Relaxed structures from a DFT study of F on O's site next to Li on Zn's site in InGaZnO4 (P2/m); Ga and Zn ordered in rows, on the O site with 3 In and 1 Zn at a mean 2.12 Å

They can include metastable forms, forms that only their symmetry keeps from distorting, and reference structures, such as a clean host or a free molecule. Many lattices were held, and may come from another functional. Learned potentials proposed many of the starting structures, and made any amorphous part.

A supercell with the defect (1 F, 24 Ga, 24 In, 1 Li, 95 O and 23 Zn atoms, charge +2, net moment 2 μB), relaxed in HSE06:
168
Lattice="-6.6269 -7.6318 8.5523 -6.6422 7.5823 -8.6074 -3.3892 -9.5682 -8.6349" pbc="T T T"
O -9.928 -2.015 -15.026
Ga -8.38 -2.929 -14.519
O -13.331 -5.778 -12.839
O -6.734 -5.75 -12.799
O -10.001 -0.12 -12.83
O -9.995 -5.748 -12.693
O -11.632 -2.914 -12.658
O -8.364 -2.921 -12.683
O -8.31 2.831 -12.643
In -11.674 -4.837 -11.666
In -8.343 0.882 -11.704
In -8.366 -4.838 -11.594
In -10.02 -1.955 -11.586
In -6.675 -1.943 -11.572
O -11.704 -6.761 -10.706
O -8.368 -6.748 -10.557
O -6.704 -3.882 -10.642
O -8.366 -0.997 -10.634
O -10.027 -3.878 -10.526
Ga -13.293 -9.561 -8.685
Zn -11.673 -6.716 -8.716
Zn -5.007 -6.726 -8.694
Ga -6.805 -9.534 -8.639
Ga -8.384 -6.72 -8.605
Ga -10.031 -3.881 -8.58
Zn -6.68 -3.869 -8.65
Zn -8.336 -1.005 -8.647
Ga -5.021 -1.006 -8.575
Ga -6.673 1.814 -8.601
Ga -8.332 4.597 -8.603
Li -3.384 -9.486 -8.524
O -13.386 -7.712 -8.46
O -6.763 -7.682 -8.437
O -8.412 -4.848 -8.423
O -10.069 -1.991 -8.401
O -6.706 3.696 -8.4
O -9.981 -7.649 -8.316
O -11.64 -4.795 -8.298
O -4.97 -4.79 -8.296
O -6.625 -1.923 -8.297
O -8.285 0.939 -8.263
O -13.495 -9.68 -6.591
O -6.679 -9.635 -6.547
O -15.008 -6.772 -6.47
O -8.384 -6.758 -6.467
O -10.038 -3.908 -6.46
O -8.348 4.747 -6.513
O -9.955 -9.55 -6.364
O -3.399 -3.884 -6.432
O -11.684 -1.038 -6.41
O -5.055 -1.01 -6.429
O -6.696 1.853 -6.404
O -4.934 4.833 -6.377
O -11.613 -6.704 -6.348
O -4.965 -6.689 -6.329
O -13.254 -3.829 -6.317
O -6.61 -3.825 -6.347
O -8.254 -0.963 -6.334
O -9.917 1.893 -6.285
Ga -8.335 -10.522 -6.18
Ga -9.994 -7.666 -6.161
Ga -3.343 -7.664 -6.198
Ga -11.648 -4.818 -6.15
Zn -11.694 -10.528 -6.111
Zn -13.326 -7.704 -6.101
Zn -6.673 -7.668 -6.083
Zn -8.324 -4.818 -6.062
Ga -4.998 -4.805 -6.146
Zn -9.966 -1.966 -6.092
Ga -6.646 -1.944 -6.132
Zn -3.355 -1.948 -6.073
Ga -8.298 0.921 -6.13
Zn -5.002 -10.508 -5.978
Zn -4.989 0.923 -6.033
Zn -6.642 3.786 -6.035
O -8.324 -10.508 -4.247
O -9.997 -7.669 -4.22
O -11.645 -4.81 -4.201
O -5.019 -4.806 -4.196
O -6.656 -1.957 -4.187
O -13.289 -1.926 -4.164
O -8.317 0.907 -4.182
O -9.996 -13.318 -4.14
O -11.678 -10.495 -4.129
O -13.29 -7.707 -4.115
O -6.661 -7.673 -4.102
O -8.296 -4.805 -4.08
O -9.914 -1.973 -4.101
O -3.361 -1.948 -4.072
O -11.661 0.887 -4.032
O -4.945 0.929 -4.037
In -11.567 -1.042 -3.168
In -1.731 -0.998 -3.15
In -11.678 -12.414 -3.126
In -8.346 -12.404 -3.108
In -10.001 -9.571 -3.128
In -6.687 -9.561 -3.07
In -11.647 -6.729 -3.109
In -8.328 -6.72 -3.094
In -5.013 -6.715 -3.121
In -13.292 -3.879 -3.086
In -9.963 -3.877 -3.082
In -6.661 -3.86 -3.067
In -3.368 -3.857 -3.067
In -8.29 -1.003 -3.086
In -5.009 -0.994 -3.061
In -9.96 1.876 -3.092
In -6.641 1.877 -3.075
In -3.32 1.902 -3.046
O -11.681 -14.358 -2.14
O -6.711 -11.476 -2.087
O -8.364 -8.632 -2.094
O -10.004 -5.781 -2.087
O -3.376 -5.777 -2.085
O -11.651 -2.89 -2.087
O -5.018 -2.906 -2.054
O -6.666 -0.04 -2.069
O -8.367 -14.336 -2.011
O -10.003 -11.463 -2.001
O -11.63 -8.62 -1.968
O -13.301 -5.787 -1.988
O -6.66 -5.769 -1.959
O -9.975 -0.049 -1.982
O -5.036 -8.591 -1.937
O -8.314 -2.897 -1.945
O -1.672 -2.824 -1.912
O -3.275 -0.037 -1.922
Ga -8.379 -14.342 -0.05
Zn -6.695 -11.462 -0.097
Zn -8.335 -8.617 -0.119
Zn -9.968 -5.78 -0.107
Zn -3.357 -5.777 -0.106
Zn -11.623 -2.977 -0.105
Zn -4.997 -2.891 -0.074
Zn -6.65 -0.007 -0.086
Ga -10.006 -11.493 -0.048
Ga -5.036 -8.605 0.003
Ga -6.675 -5.761 -0.026
Ga -8.325 -2.903 -0.009
O -11.562 -0.947 -0.004
O -8.396 -12.462 0.148
O -1.756 -1.02 0.117
O -10.036 -9.61 0.185
O -11.686 -6.754 0.182
O -5.07 -6.73 0.224
O -6.717 -3.884 0.2
O -8.352 -1.006 0.192
O -9.951 -15.262 0.278
O -6.634 -9.524 0.321
O -8.265 -6.689 0.318
O -9.921 -3.842 0.301
O -3.297 -3.847 0.31
O -4.958 -0.939 0.304
O -8.354 -2.892 2.133
O -6.692 -5.755 2.19
O -4.906 -2.829 2.239
O -8.259 -8.568 2.319
O -9.892 -5.711 2.29
Ga -6.646 -9.536 2.448
Ga -8.283 -6.686 2.448
Ga -9.942 -3.825 2.448
Zn -8.324 -12.421 2.518
Zn -4.992 -6.678 2.54
Zn -6.638 -3.808 2.505
Ga -3.308 -3.807 2.465
O -8.256 -6.706 4.44
In -6.635 -5.643 5.466
F -6.688 -7.662 6.627
